Relaxed surfaces of Al2SbP (I-42d)

Miller indices refer to the conventional cell with roughly a = 5.9 Å, c = 11.6 Å. A slab's termination, or an adsorbate's site, needn't be the most stable one. Unless it was free, the lattice is the bulk crystal's, which may come from another functional.

A (110) slab (12 Al, 6 P and 6 Sb atoms), relaxed in r2SCAN:
24
Lattice="7.1025 0 0 -2.3202 6.7128 0 0 0 24.894" pbc="T T F"
Sb 1.351 6.667 6.959
P 5.944 3.333 7.198
Al -0.904 5.568 7.718
Al 3.887 2.446 7.861
Al 0.028 2.682 9.134
P 2.308 3.411 9.33
Sb 6.995 0.068 9.446
Al 2.197 5.829 9.371
P 3.472 0.045 11.345
Al 3.4 2.446 11.266
Sb 5.889 3.405 11.404
Al -1.128 6.053 11.648
Al 2.423 6.053 13.246
P 7.023 0.045 13.549
Sb 2.337 3.405 13.49
Al -0.152 2.446 13.628
Sb 3.444 0.068 15.448
Al -1.354 5.829 15.523
P 5.859 3.411 15.564
Al 3.58 2.682 15.76
Al 0.336 2.446 17.033
Al 2.648 5.568 17.176
P 2.393 3.333 17.696
Sb -2.201 6.667 17.935

A (102) slab (20 Al, 10 P and 10 Sb atoms), relaxed in r2SCAN:
40
Lattice="5.8281 0 0 0 16.423 0 0 0 22.8015" pbc="T T F"
Sb 0.097 0.005 6.927
Sb 0.007 12.228 6.914
P 0.091 4.19 7.283
P 5.827 8.205 7.258
Al 4.751 2.237 7.686
Al 4.852 6.17 7.818
Al 4.53 14.367 7.758
Al 4.638 10.095 7.892
Al 1.307 8.359 9.218
Al 1.502 12.27 9.154
P 2.779 10.245 9.345
P 2.778 14.32 9.328
Al 1.314 16.235 9.324
Sb 2.772 2.033 9.359
Al 1.126 4.117 9.407
Sb 2.775 6.174 9.385
Al 4.261 14.472 11.222
Sb 5.747 12.267 11.303
P 5.735 16.383 11.304
Al 4.494 2.022 11.401
Al 4.022 10.234 11.401
P 5.735 4.084 11.497
Sb 5.747 8.2 11.498
Al 4.261 5.996 11.58
Sb 2.772 2.011 13.442
Sb 2.775 14.293 13.416
Al 1.126 16.351 13.394
Al 1.314 4.233 13.478
P 2.778 6.147 13.474
P 2.779 10.223 13.456
Al 1.502 8.198 13.647
Al 1.307 12.108 13.583
Al 4.638 10.373 14.909
Al 4.53 6.1 15.044
Al 4.852 14.298 14.984
Al 4.751 1.807 15.115
P 5.827 12.263 15.544
P 0.091 16.277 15.518
Sb 0.097 4.04 15.874
Sb 0.007 8.239 15.888

A (211) slab (20 Al, 10 P and 10 Sb atoms), relaxed in r2SCAN with the first 15 atoms held:
40
Lattice="7.1025 0 0 -0.0709 10.8799 0 0 0 26.7715" pbc="T T F"
Al 5.98 3.044 11.08
P 7.032 9.319 11.59
Al 4.748 9.919 12.004
Sb 5.871 5.432 12.225
Al 3.408 6.267 12.735
Sb 4.711 1.545 12.861
Al 2.248 2.498 13.083
P 3.48 8.538 13.497
Al 1.197 9.257 13.622
P 2.32 4.652 14.132
Al 0.037 5.252 14.546
Sb 1.16 0.765 14.768
Al 5.799 1.6 15.278
Sb 7.032 7.758 15.404
Al 4.568 8.711 15.625
Sb 1.003 3.288 7.045
Sb 0.298 0.511 7.435
Al 6.135 4.641 8.177
P 6.083 6.982 8.263
Al 5.114 0.978 8.498
Al 4.016 7.554 9.039
P 4.576 3.151 9.091
Al 2.232 3.615 9.398
Sb 3.47 10.063 9.604
Al 0.992 0.072 10.083
Sb 2.259 6.125 10.302
Al 6.94 7.181 10.503
P 1.138 2.274 10.986
P 5.857 3.861 16.05
Al 3.507 4.457 16.252
P 4.675 0.015 16.649
Al 2.358 0.626 17.18
Sb 3.398 6.926 17.188
Al 0.225 4.349 17.881
Al 1.071 7.875 17.955
Al 6.127 9.911 18.194
Sb 2.481 3.06 18.256
Al 5.431 7.474 18.687
P 1.228 10.101 18.74
P 0.082 6.167 19.312

A (112) slab (16 Al, 8 P and 8 Sb atoms), relaxed in r2SCAN with the first 12 atoms held:
32
Lattice="7.1025 0 0 0 8.2421 0 0 0 27.7057" pbc="T T F"
P 4.711 0 11.462
P 1.16 2.061 11.462
Sb 4.711 4.121 11.462
Sb 1.16 6.182 11.462
Al 1.233 2.216 13.853
Al 4.784 8.086 13.853
Al 4.603 4.277 14.106
Al 1.052 6.026 14.106
Sb 2.32 0 14.819
Sb 5.871 2.061 14.819
P 2.32 4.121 14.819
P 5.871 6.182 14.819
Sb 6.928 0.217 7.913
Al 2.41 8.17 7.943
Sb 3.862 2.093 8
P 7.062 3.968 8.115
Al 2.254 4.179 8.099
Al 6.05 6.035 8.087
P 3.628 6.144 8.154
Al 0.078 3.952 10.486
Al 6.983 0.16 10.644
Al 3.633 6.335 10.571
Al 3.436 1.908 10.663
Al 2.385 3.964 17.157
Al 5.993 6.383 17.224
Al 5.868 1.852 17.415
Al 2.001 0.19 17.523
P 3.521 2.076 18.106
Sb 3.483 6.185 18.241
P 6.944 0.001 18.346
Sb 7.058 4.151 18.42
Al 4.539 3.946 19.092
